Relaxed structures: Ni(001) on S-ended Ti2SC(0001) (211 MAX structure)

The metal film is strained to fit the substrate, and the learned potential PET-MAD placed it. DFT then relaxed the substrate's upper half and the film's two nearest planes, with the rest of the film rigid.

The substrate's slab alone (20 C, 20 S and 40 Ti atoms), relaxed in r2SCAN+rVV10:
80
Lattice="4.7932 -2.7673 0 7.9886 13.8367 0 0 0 27.5527" pbc="T T F"
Ti 3.195 -1.845 5.5
Ti 1.597 0.923 5.5
Ti 4.793 0.923 5.5
Ti 3.195 3.69 5.5
Ti 6.39 3.69 5.5
Ti 4.793 6.457 5.5
Ti 7.988 6.458 5.5
Ti 6.39 9.225 5.5
Ti 9.586 9.225 5.5
Ti 7.988 11.992 5.5
C 0 0 6.503
C 3.195 0 6.503
C 1.598 2.768 6.503
C 4.793 2.768 6.503
C 3.195 5.535 6.503
C 6.391 5.535 6.503
C 4.793 8.302 6.503
C 7.989 8.302 6.503
C 6.391 11.07 6.503
C 9.586 11.07 6.503
Ti 1.598 -0.922 7.686
Ti 4.793 -0.922 7.686
Ti 3.196 1.845 7.686
Ti 6.391 1.845 7.686
Ti 4.793 4.612 7.686
Ti 7.989 4.612 7.686
Ti 6.391 7.38 7.686
Ti 9.586 7.38 7.686
Ti 7.989 10.147 7.686
Ti 11.184 10.147 7.686
S 3.195 -1.845 9.363
S 1.598 0.922 9.363
S 4.793 0.922 9.363
S 3.196 3.69 9.363
S 6.391 3.69 9.363
S 4.793 6.457 9.363
S 7.989 6.457 9.363
S 6.391 9.224 9.363
S 9.586 9.224 9.363
S 7.989 11.992 9.363
Ti 1.598 -0.923 11.053
Ti 4.793 -0.922 11.053
Ti 3.196 1.845 11.053
Ti 6.391 1.845 11.053
Ti 4.793 4.612 11.053
Ti 7.989 4.612 11.053
Ti 6.391 7.38 11.053
Ti 9.586 7.379 11.053
Ti 7.989 10.147 11.053
Ti 11.184 10.147 11.053
C 0 0 12.146
C 3.195 0 12.146
C 1.597 2.767 12.146
C 4.793 2.767 12.146
C 3.195 5.534 12.146
C 6.391 5.535 12.146
C 4.793 8.302 12.146
C 7.988 8.302 12.146
C 6.391 11.069 12.146
C 9.586 11.069 12.146
Ti 3.194 -1.845 13.4
Ti 1.597 0.922 13.4
Ti 4.792 0.922 13.4
Ti 3.194 3.69 13.4
Ti 6.39 3.69 13.4
Ti 4.792 6.457 13.4
Ti 7.988 6.457 13.4
Ti 6.39 9.224 13.4
Ti 9.585 9.224 13.4
Ti 7.988 11.992 13.4
S 1.597 -0.922 14.904
S 4.793 -0.923 14.904
S 3.195 1.845 14.904
S 6.39 1.845 14.904
S 4.793 4.612 14.904
S 7.988 4.612 14.904
S 6.39 7.38 14.904
S 9.586 7.379 14.904
S 7.988 10.147 14.904
S 11.184 10.147 14.904
